Relaxed crystal structures

Ti6H (P-31m), relaxed in r2SCAN:
{"group": "P-31m", "cell": {"a": 5.102, "c": 4.675}, "sites": [["Ti", "6k", 0.337, 0, 0.2526], ["H", "1a", 0, 0, 0]]}

Li3PtH3 (P4/mmm), relaxed in r2SCAN:
{"group": "P4/mmm", "cell": {"a": 3.065, "c": 7.059}, "sites": [["Pt", "1a", 0, 0, 0], ["H", "2g", 0, 0, 0.2331], ["Li", "2h", 0.5, 0.5, 0.2056], ["Li", "1b", 0, 0, 0.5], ["H", "1d", 0.5, 0.5, 0.5]]}

Li3PtH4 (P-3m1), relaxed in r2SCAN:
{"group": "P-3m1", "cell": {"a": 2.845, "c": 9.518}, "sites": [["Pt", "1a", 0, 0, 0], ["H", "2c", 0, 0, 0.1709], ["Li", "2d", "1/3", "2/3", 0.2557], ["H", "2d", "2/3", "1/3", 0.379], ["Li", "1b", 0, 0, 0.5]]}

Li2PdH3 (R-3m), relaxed in r2SCAN:
{"group": "R-3m", "cell": {"a": 2.848, "c": 21.995}, "sites": [["Pd", "3a", 0, 0, 0], ["H", "6c", 0, 0, 0.074], ["Li", "6c", 0, 0, 0.2198], ["H", "3b", 0, 0, 0.5]]}

Li3PdH4 (P-6m2), relaxed in PBEsol:
{"group": "P-6m2", "cell": {"a": 2.812, "c": 9.712}, "sites": [["Pd", "1a", 0, 0, 0], ["H", "2g", 0, 0, 0.1674], ["Li", "2h", "1/3", "2/3", 0.2532], ["H", "2i", "2/3", "1/3", 0.373], ["Li", "1b", 0, 0, 0.5]]}

Li3PdH4 (P-6m2), relaxed in r2SCAN:
{"group": "P-6m2", "cell": {"a": 2.834, "c": 9.816}, "sites": [["Pd", "1a", 0, 0, 0], ["H", "2g", 0, 0, 0.1658], ["Li", "2h", "1/3", "2/3", 0.2543], ["H", "2i", "2/3", "1/3", 0.3735], ["Li", "1b", 0, 0, 0.5]]}

Li3PdH4 (P-3m1), relaxed in PBEsol:
{"group": "P-3m1", "cell": {"a": 2.821, "c": 9.547}, "sites": [["Pd", "1a", 0, 0, 0], ["H", "2c", 0, 0, 0.1703], ["Li", "2d", "1/3", "2/3", 0.2581], ["H", "2d", "2/3", "1/3", 0.3803], ["Li", "1b", 0, 0, 0.5]]}

NaLi2PtH3 (P4/mmm), relaxed in PBEsol:
{"group": "P4/mmm", "cell": {"a": 3.151, "c": 7.624}, "sites": [["Pt", "1a", 0, 0, 0], ["H", "2g", 0, 0, 0.2159], ["Li", "2h", 0.5, 0.5, 0.185], ["Na", "1b", 0, 0, 0.5], ["H", "1d", 0.5, 0.5, 0.5]]}

NaLi2PtH3 (P4/mmm), relaxed in r2SCAN:
{"group": "P4/mmm", "cell": {"a": 3.169, "c": 7.638}, "sites": [["Pt", "1a", 0, 0, 0], ["H", "2g", 0, 0, 0.2148], ["Li", "2h", 0.5, 0.5, 0.1826], ["Na", "1b", 0, 0, 0.5], ["H", "1d", 0.5, 0.5, 0.5]]}

NaLi2PdH3 (P4/mmm), relaxed in r2SCAN:
{"group": "P4/mmm", "cell": {"a": 3.165, "c": 7.685}, "sites": [["Pd", "1a", 0, 0, 0], ["H", "2g", 0, 0, 0.2157], ["Li", "2h", 0.5, 0.5, 0.1952], ["Na", "1b", 0, 0, 0.5], ["H", "1d", 0.5, 0.5, 0.5]]}

NaLi2PdH3 (P4/mmm), relaxed in PBEsol:
{"group": "P4/mmm", "cell": {"a": 3.143, "c": 7.658}, "sites": [["Pd", "1a", 0, 0, 0], ["H", "2g", 0, 0, 0.2162], ["Li", "2h", 0.5, 0.5, 0.1953], ["Na", "1b", 0, 0, 0.5], ["H", "1d", 0.5, 0.5, 0.5]]}

Li3PdH3 (P4/mmm), relaxed in PBEsol:
{"group": "P4/mmm", "cell": {"a": 2.997, "c": 7.136}, "sites": [["Pd", "1a", 0, 0, 0], ["H", "2g", 0, 0, 0.2339], ["Li", "2h", 0.5, 0.5, 0.218], ["Li", "1b", 0, 0, 0.5], ["H", "1d", 0.5, 0.5, 0.5]]}

Li3PdH3 (P4/nmm), relaxed in r2SCAN:
{"group": "P4/nmm", "origin": 2, "cell": {"a": 3.035, "c": 14.269}, "sites": [["Pd", "2c", 0.25, 0.25, 0.1812], ["H", "2c", 0.25, 0.25, 0.0638], ["H", "2c", 0.25, 0.25, 0.2983], ["H", "2c", 0.25, 0.25, 0.5695], ["Li", "2c", 0.25, 0.25, 0.4331], ["Li", "2c", 0.25, 0.25, 0.7103], ["Li", "2c", 0.25, 0.25, 0.925]]}

Li3PdH3 (P63/m), relaxed in r2SCAN:
{"group": "P6_3/m", "cell": {"a": 7.612, "c": 3.402}, "sites": [["Pd", "2d", "2/3", "1/3", 0.25], ["H", "6h", 0.4058, 0.1878, 0.25], ["Li", "6h", 0.3964, 0.0662, 0.75]]}
